Relaxed structures from a DFT study of Al on Ga's site at the perfect basal screw dislocation in GaN (P63mc)

They can include metastable forms and reference structures, such as a clean host or a free molecule. Learned potentials proposed many of the starting structures, and made any amorphous part.

The host alone in the dipole's cell (288 Ga and 288 N atoms), relaxed in r2SCAN:
576
Lattice="16.6421 -15.5336 1.5917 16.5744 15.5336 -1.592 0 0 12.7345" pbc="T T T"
N 23.268 7.444 -0.686
Ga 10.365 8.083 -0.626
N 12.206 7.45 -0.474
Ga 21.431 8.092 -0.516
N 21.436 10.045 -0.495
Ga 12.21 10.668 -0.487
N 21.429 4.877 -0.407
Ga 12.219 5.5 -0.417
N 17.738 7.458 -0.408
Ga 15.897 8.091 -0.399
N 15.9 10.041 -0.401
Ga 17.738 10.68 -0.397
N 15.904 4.865 -0.314
Ga 17.74 5.509 -0.324
N 17.734 12.631 -0.322
Ga 15.895 13.266 -0.297
N 12.204 2.262 -0.184
Ga 21.402 2.926 -0.246
N 17.723 2.275 -0.136
Ga 15.892 2.915 -0.146
N 15.928 -0.318 0.137
Ga 17.756 0.328 0.112
N 21.446 -0.319 0.203
Ga 12.24 0.317 0.181
N 3.86 2.275 0.209
Ga 29.743 2.912 0.195
N 17.769 -2.903 0.324
Ga 15.93 -2.268 0.299
Ga 23.253 0.35 0.275
N 12.246 -2.918 0.39
Ga 21.462 -2.271 0.419
N 10.43 -0.324 0.378
N 26.001 2.248 0.35
Ga 10.413 -2.269 0.533
N 23.299 -2.893 0.629
Ga 7.609 2.903 0.562
N 7.613 4.853 0.611
Ga 26.052 5.49 0.629
N 10.404 -5.499 0.653
Ga 23.309 -4.848 0.655
N 27.012 -5.499 0.94
Ga 6.7 -4.848 0.939
Ga 24.202 8.085 0.884
N 6.69 -2.893 0.965
Ga 24.218 2.903 1.032
N 24.221 4.853 0.982
Ga 9.443 5.49 0.965
N 9.431 7.443 0.951
Ga 27.021 -2.269 1.061
N 20.5 7.462 1.09
Ga 13.134 8.086 1.125
N 13.138 10.035 1.11
Ga 20.504 10.68 1.113
N 28.854 -2.918 1.204
Ga 4.854 -2.271 1.175
N 27.038 -0.324 1.216
N 9.392 2.248 1.243
N 13.147 4.859 1.199
Ga 20.501 5.513 1.187
N 14.975 7.453 1.193
Ga 18.661 8.095 1.177
N 18.664 10.046 1.186
Ga 14.975 10.675 1.192
Ga 6.644 0.35 1.318
N 18.664 4.872 1.273
Ga 14.981 5.503 1.265
N 14.974 12.625 1.279
Ga 18.658 13.268 1.278
N 4.838 -0.319 1.391
Ga 28.848 0.317 1.413
N 20.468 2.275 1.385
Ga 13.135 2.912 1.398
Ga 18.645 2.922 1.433
N 32.536 -0.318 1.457
Ga 1.148 0.328 1.482
N 14.968 2.27 1.461
N 15.002 -13.263 1.725
N 18.686 -0.316 1.73
Ga 15 0.322 1.711
Ga 20.51 0.339 1.746
Ga 18.679 -12.612 1.753
N 13.175 -0.323 1.788
N 28.812 2.262 1.778
Ga 4.794 2.926 1.841
N 18.698 -10.661 1.912
Ga 15.015 -10.031 1.921
N 15.008 -2.909 1.907
Ga 18.692 -2.266 1.908
Ga 26.986 2.907 1.944
N 13.181 -10.674 1.987
Ga 20.534 -10.021 1.999
N 15.009 -8.081 1.993
Ga 18.695 -7.438 2.009
N 18.698 -5.488 1.999
Ga 15.009 -4.859 1.994
N 20.53 -2.902 2.011
Ga 13.17 -2.272 1.955
N 24.295 -0.312 2.019
Ga 9.445 0.319 1.961
N 6.589 2.242 2.026
N 20.534 -8.072 2.095
Ga 13.168 -7.447 2.061
N 13.172 -5.499 2.075
Ga 20.538 -4.854 2.072
N 9.464 -8.091 2.234
N 9.463 -2.906 2.166
Ga 24.249 -2.256 2.231
N 26.996 4.85 2.18
Ga 6.663 5.49 2.193
Ga 24.236 -7.448 2.302
N 24.242 -5.493 2.269
Ga 9.472 -4.857 2.258
N 7.634 -5.493 2.508
Ga 26.08 -4.857 2.519
Ga 7.64 -2.256 2.546
N 23.268 7.444 2.497
N 26.071 -2.906 2.611
N 10.388 4.851 2.597
Ga 23.271 5.49 2.584
Ga 10.365 8.083 2.557
N 12.206 7.45 2.709
Ga 21.431 8.092 2.667
N 21.436 10.045 2.689
Ga 12.21 10.668 2.697
N 3.922 -2.902 2.767
Ga 29.778 -2.272 2.823
N 7.687 -0.312 2.758
Ga 26.053 0.319 2.817
N 23.198 2.242 2.752
Ga 10.377 2.907 2.833
N 21.429 4.877 2.777
Ga 12.219 5.5 2.766
N 17.738 7.458 2.776
Ga 15.897 8.091 2.785
N 15.9 10.041 2.782
Ga 17.738 10.68 2.787
Ga 21.402 2.926 2.937
N 15.904 4.865 2.87
Ga 17.74 5.509 2.859
N 17.735 12.631 2.862
Ga 15.896 13.266 2.887
N 2.077 -0.316 3.048
N 29.784 -0.323 2.989
Ga 3.901 0.339 3.032
N 12.204 2.262 3
N 17.723 2.275 3.047
Ga 15.892 2.915 3.038
Ga 31.608 0.322 3.066
N 17.757 -13.259 3.322
Ga 15.926 -12.619 3.331
N 15.928 -0.318 3.32
Ga 17.756 0.328 3.296
N 21.446 -0.319 3.386
Ga 12.24 0.317 3.365
N 3.86 2.275 3.392
Ga 29.743 2.912 3.379
N 15.938 -10.669 3.499
Ga 17.774 -10.025 3.51
N 17.769 -2.903 3.508
Ga 15.93 -2.268 3.483
Ga 23.253 0.35 3.459
N 26.001 2.248 3.534
N 21.463 -10.657 3.592
Ga 12.253 -10.034 3.603
N 17.772 -8.075 3.593
Ga 15.931 -7.442 3.585
N 15.934 -5.492 3.587
Ga 17.773 -4.853 3.582
N 12.246 -2.918 3.574
Ga 21.462 -2.271 3.603
N 10.429 -0.324 3.561
N 12.24 -8.084 3.66
Ga 21.465 -7.442 3.702
N 21.47 -5.489 3.681
Ga 12.244 -4.865 3.673
Ga 10.413 -2.269 3.716
Ga 7.609 2.903 3.746
Ga 10.399 -7.451 3.812
N 10.404 -5.499 3.837
Ga 23.309 -4.848 3.839
N 23.299 -2.893 3.813
N 7.613 4.853 3.795
Ga 26.052 5.49 3.813
N 23.302 -8.09 3.872
N 27.012 -5.499 4.124
Ga 6.7 -4.848 4.122
N 6.69 -2.893 4.149
Ga 9.443 5.49 4.148
N 9.431 7.443 4.135
Ga 24.202 8.085 4.067
Ga 27.021 -2.269 4.245
Ga 24.218 2.903 4.215
N 24.221 4.853 4.166
N 20.5 7.462 4.274
Ga 13.134 8.086 4.308
N 13.138 10.035 4.294
Ga 20.504 10.68 4.297
N 28.854 -2.918 4.388
Ga 4.854 -2.271 4.359
N 27.038 -0.324 4.399
N 9.392 2.248 4.427
N 13.147 4.859 4.382
Ga 14.981 5.503 4.448
Ga 20.501 5.513 4.37
N 14.975 7.453 4.376
Ga 18.661 8.095 4.361
N 18.664 10.046 4.37
Ga 14.975 10.675 4.376
Ga 6.644 0.35 4.502
N 18.664 4.872 4.457
N 14.975 12.625 4.463
Ga 18.658 13.268 4.461
N 4.838 -0.319 4.575
N 32.536 -0.318 4.641
Ga 28.849 0.317 4.596
N 14.968 2.27 4.644
N 20.468 2.275 4.569
Ga 13.135 2.912 4.582
Ga 18.645 2.922 4.617
Ga 1.148 0.328 4.665
N 15.002 -13.263 4.908
Ga 18.679 -12.612 4.936
N 18.686 -0.316 4.913
Ga 15 0.322 4.894
Ga 20.51 0.339 4.929
N 13.175 -0.323 4.972
N 28.812 2.262 4.961
Ga 4.794 2.926 5.024
N 18.698 -10.661 5.096
Ga 15.015 -10.031 5.105
N 15.008 -2.909 5.09
Ga 13.17 -2.272 5.138
Ga 18.692 -2.266 5.091
Ga 9.445 0.319 5.144
Ga 26.986 2.907 5.128
N 13.181 -10.674 5.171
Ga 20.534 -10.021 5.183
N 15.009 -8.081 5.177
Ga 13.168 -7.447 5.245
Ga 18.695 -7.438 5.192
N 18.698 -5.488 5.183
Ga 15.009 -4.859 5.177
N 20.53 -2.902 5.195
N 24.296 -0.312 5.203
N 6.59 2.242 5.209
N 20.534 -8.072 5.279
N 13.172 -5.499 5.259
Ga 20.538 -4.854 5.256
N 9.463 -2.906 5.35
N 9.464 -8.091 5.418
Ga 9.472 -4.857 5.442
Ga 24.249 -2.256 5.415
N 26.996 4.851 5.364
Ga 6.663 5.49 5.377
Ga 24.236 -7.448 5.485
N 24.242 -5.493 5.453
N 7.634 -5.493 5.692
Ga 26.08 -4.857 5.703
Ga 7.64 -2.256 5.73
N 23.268 7.444 5.681
Ga 10.365 8.083 5.741
N 26.071 -2.907 5.795
N 10.388 4.851 5.781
Ga 23.271 5.49 5.768
N 7.687 -0.312 5.941
N 23.198 2.242 5.936
N 12.206 7.45 5.893
Ga 21.431 8.092 5.851
N 21.436 10.045 5.872
Ga 12.21 10.668 5.88
N 3.922 -2.902 5.95
Ga 29.778 -2.272 6.006
Ga 26.054 0.319 6
Ga 10.377 2.907 6.016
N 21.429 4.877 5.961
Ga 12.219 5.5 5.95
Ga 17.74 5.509 6.043
N 17.738 7.458 5.959
Ga 15.897 8.091 5.968
N 15.9 10.041 5.966
Ga 17.738 10.68 5.971
N 17.735 12.631 6.045
Ga 21.402 2.926 6.121
N 15.904 4.865 6.054
Ga 15.896 13.266 6.07
N 2.077 -0.316 6.231
N 29.784 -0.323 6.173
Ga 3.901 0.339 6.216
N 12.204 2.262 6.183
N 17.723 2.275 6.231
Ga 15.892 2.915 6.221
Ga 31.608 0.322 6.25
N 17.757 -13.259 6.506
Ga 15.926 -12.619 6.515
N 15.928 -0.318 6.504
Ga 12.24 0.317 6.548
Ga 17.756 0.328 6.479
N 21.446 -0.319 6.57
Ga 23.253 0.35 6.643
N 3.86 2.275 6.576
Ga 29.743 2.912 6.563
N 15.938 -10.669 6.683
Ga 17.774 -10.025 6.694
N 17.769 -2.903 6.691
Ga 15.93 -2.268 6.666
N 10.43 -0.324 6.745
N 26.001 2.248 6.718
N 21.463 -10.657 6.776
Ga 12.253 -10.034 6.786
N 12.24 -8.084 6.844
N 17.772 -8.075 6.777
Ga 15.931 -7.442 6.768
N 15.934 -5.492 6.771
Ga 17.773 -4.853 6.766
N 12.246 -2.918 6.757
Ga 21.463 -2.271 6.786
Ga 21.465 -7.442 6.885
N 21.47 -5.489 6.864
Ga 12.244 -4.865 6.856
Ga 10.413 -2.269 6.9
Ga 7.609 2.903 6.93
Ga 10.399 -7.451 6.996
N 10.404 -5.499 7.021
Ga 23.309 -4.848 7.023
N 23.299 -2.893 6.996
N 7.613 4.853 6.979
Ga 26.052 5.49 6.996
N 23.302 -8.09 7.056
N 27.012 -5.499 7.308
Ga 6.7 -4.848 7.306
N 6.69 -2.893 7.332
N 24.221 4.853 7.35
Ga 9.443 5.49 7.332
N 9.431 7.443 7.319
Ga 24.202 8.085 7.251
Ga 27.021 -2.269 7.428
Ga 24.218 2.903 7.399
Ga 4.854 -2.271 7.542
N 20.5 7.461 7.458
Ga 13.134 8.086 7.492
Ga 18.661 8.095 7.544
N 13.138 10.035 7.478
Ga 20.504 10.68 7.481
N 28.854 -2.918 7.571
N 27.038 -0.324 7.583
N 9.392 2.248 7.61
N 13.147 4.859 7.566
N 18.664 4.872 7.641
Ga 14.981 5.503 7.632
Ga 20.501 5.513 7.554
N 14.975 7.453 7.56
N 18.664 10.046 7.554
Ga 14.975 10.675 7.559
N 14.975 12.625 7.646
Ga 18.658 13.268 7.645
Ga 6.644 0.35 7.685
N 4.838 -0.32 7.758
N 32.536 -0.318 7.824
Ga 1.148 0.328 7.849
Ga 28.849 0.317 7.78
N 14.968 2.27 7.828
N 20.468 2.275 7.753
Ga 13.135 2.912 7.766
Ga 18.645 2.922 7.8
N 15.002 -13.263 8.092
Ga 18.679 -12.612 8.12
N 18.686 -0.316 8.097
Ga 15 0.322 8.078
Ga 20.51 0.339 8.113
N 28.812 2.262 8.145
N 13.175 -0.323 8.155
Ga 4.794 2.926 8.208
N 18.698 -10.661 8.28
Ga 15.015 -10.031 8.288
N 15.008 -2.909 8.274
Ga 13.17 -2.272 8.322
Ga 18.692 -2.266 8.275
Ga 9.445 0.319 8.328
Ga 26.986 2.907 8.311
N 13.181 -10.674 8.354
Ga 20.534 -10.021 8.366
N 15.009 -8.081 8.36
Ga 13.168 -7.447 8.428
Ga 18.695 -7.438 8.376
N 13.172 -5.499 8.443
N 18.698 -5.488 8.367
Ga 15.009 -4.859 8.361
Ga 20.538 -4.854 8.439
N 20.53 -2.902 8.378
N 24.295 -0.312 8.387
N 6.59 2.242 8.393
N 20.534 -8.072 8.463
N 9.463 -2.906 8.533
N 26.996 4.85 8.548
N 9.464 -8.091 8.602
N 24.242 -5.493 8.637
Ga 9.472 -4.857 8.626
Ga 24.249 -2.256 8.598
Ga 6.663 5.489 8.56
Ga 24.236 -7.448 8.669
N 7.634 -5.493 8.875
Ga 26.08 -4.857 8.886
Ga 7.64 -2.256 8.914
N 23.268 7.444 8.864
Ga 10.365 8.083 8.925
N 26.071 -2.906 8.979
N 10.388 4.85 8.964
Ga 23.271 5.489 8.952
Ga 21.431 8.092 9.035
N 3.922 -2.902 9.134
N 7.687 -0.312 9.125
N 23.198 2.242 9.119
N 21.429 4.877 9.144
Ga 12.219 5.5 9.134
N 12.206 7.45 9.076
N 17.738 7.458 9.143
N 15.9 10.041 9.149
N 21.436 10.045 9.056
Ga 12.21 10.668 9.064
Ga 29.778 -2.272 9.19
Ga 26.054 0.319 9.184
Ga 10.377 2.907 9.2
N 15.904 4.865 9.237
Ga 17.74 5.509 9.227
Ga 15.897 8.091 9.152
Ga 17.738 10.68 9.154
N 17.735 12.631 9.229
Ga 21.402 2.926 9.304
Ga 15.895 13.266 9.254
N 2.077 -0.316 9.415
N 29.784 -0.323 9.357
Ga 3.901 0.339 9.399
Ga 31.608 0.322 9.434
N 12.204 2.262 9.367
N 17.723 2.275 9.414
Ga 15.892 2.915 9.405
N 17.757 -13.259 9.689
Ga 15.926 -12.619 9.699
N 15.928 -0.318 9.688
Ga 12.24 0.317 9.732
Ga 17.756 0.328 9.663
Ga 29.743 2.912 9.746
N 21.446 -0.319 9.754
Ga 23.253 0.35 9.826
N 3.86 2.275 9.76
N 15.938 -10.669 9.867
Ga 17.774 -10.025 9.877
Ga 17.773 -4.853 9.949
N 12.246 -2.918 9.941
N 17.769 -2.903 9.875
Ga 15.93 -2.268 9.85
N 10.43 -0.324 9.929
N 26.001 2.248 9.901
N 21.463 -10.657 9.96
Ga 12.253 -10.034 9.97
N 12.24 -8.084 10.027
N 17.772 -8.075 9.961
Ga 15.931 -7.442 9.952
N 15.934 -5.493 9.954
N 21.47 -5.489 10.048
Ga 12.244 -4.865 10.04
Ga 21.462 -2.271 9.97
Ga 21.465 -7.442 10.069
Ga 10.413 -2.269 10.083
Ga 7.609 2.903 10.113
N 23.302 -8.09 10.239
Ga 10.399 -7.451 10.179
N 10.404 -5.499 10.204
Ga 23.309 -4.848 10.206
N 23.299 -2.893 10.18
N 7.613 4.853 10.162
Ga 26.052 5.49 10.18
Ga 24.202 8.085 10.435
N 27.012 -5.499 10.491
Ga 6.7 -4.848 10.489
N 6.69 -2.893 10.516
N 24.221 4.853 10.533
Ga 9.443 5.49 10.516
N 9.431 7.443 10.502
Ga 27.021 -2.269 10.612
Ga 24.218 2.903 10.583
N 20.5 7.461 10.641
Ga 4.854 -2.271 10.726
N 13.147 4.859 10.749
Ga 20.501 5.513 10.737
N 14.975 7.453 10.744
Ga 13.134 8.086 10.676
Ga 18.661 8.095 10.728
N 13.138 10.035 10.661
N 18.664 10.046 10.737
Ga 14.975 10.675 10.743
Ga 20.504 10.68 10.664
N 28.854 -2.918 10.755
N 27.038 -0.324 10.767
N 9.392 2.248 10.794
N 18.664 4.872 10.824
Ga 14.981 5.503 10.815
N 14.974 12.625 10.83
Ga 18.658 13.268 10.829
N 4.838 -0.319 10.942
Ga 6.644 0.35 10.869
N 20.468 2.275 10.936
Ga 13.135 2.912 10.949
N 32.536 -0.318 11.008
Ga 1.148 0.328 11.032
Ga 28.848 0.317 10.964
N 14.968 2.27 11.012
Ga 18.645 2.922 10.984
N 15.002 -13.263 11.276
Ga 18.679 -12.612 11.304
N 13.175 -0.323 11.339
N 18.685 -0.316 11.281
Ga 15 0.322 11.262
Ga 20.51 0.339 11.296
N 28.812 2.262 11.328
Ga 4.794 2.926 11.391
N 13.181 -10.674 11.538
N 18.698 -10.661 11.463
Ga 15.015 -10.031 11.472
Ga 20.534 -10.021 11.55
N 15.009 -8.081 11.544
Ga 15.009 -4.859 11.545
N 15.008 -2.909 11.458
Ga 13.17 -2.272 11.506
Ga 18.692 -2.266 11.459
Ga 9.445 0.319 11.511
Ga 26.986 2.907 11.495
N 20.534 -8.072 11.646
Ga 13.168 -7.447 11.612
Ga 18.695 -7.438 11.56
N 13.172 -5.499 11.626
N 18.698 -5.488 11.55
Ga 20.538 -4.854 11.623
N 20.53 -2.902 11.562
N 24.295 -0.312 11.57
N 6.59 2.242 11.576
N 9.463 -2.906 11.717
N 26.996 4.85 11.731
Ga 6.663 5.489 11.744
N 9.464 -8.091 11.785
N 24.242 -5.493 11.82
Ga 9.472 -4.857 11.809
Ga 24.249 -2.256 11.782
Ga 24.236 -7.448 11.853
N 7.634 -5.493 12.059
Ga 26.08 -4.857 12.07
Ga 7.64 -2.256 12.097
N 10.388 4.85 12.148
Ga 23.271 5.489 12.135
N 26.071 -2.906 12.162
N 3.922 -2.902 12.317
N 7.687 -0.312 12.308
N 23.198 2.242 12.303
Ga 29.778 -2.272 12.373
Ga 26.054 0.319 12.368
Ga 10.377 2.907 12.384
N 29.784 -0.323 12.54
N 2.077 -0.316 12.599
Ga 3.901 0.339 12.583
Ga 31.608 0.322 12.617
N 17.757 -13.259 12.873
Ga 15.926 -12.619 12.882
N 15.938 -10.669 13.05
N 21.463 -10.657 13.143
Ga 17.774 -10.025 13.061
N 17.772 -8.075 13.144
Ga 15.931 -7.442 13.136
N 15.934 -5.492 13.138
Ga 17.772 -4.853 13.133
Ga 12.253 -10.034 13.154
N 12.24 -8.084 13.211
N 21.47 -5.489 13.231
Ga 12.244 -4.865 13.224
Ga 21.465 -7.442 13.253
N 23.302 -8.09 13.423
Ga 10.399 -7.451 13.363
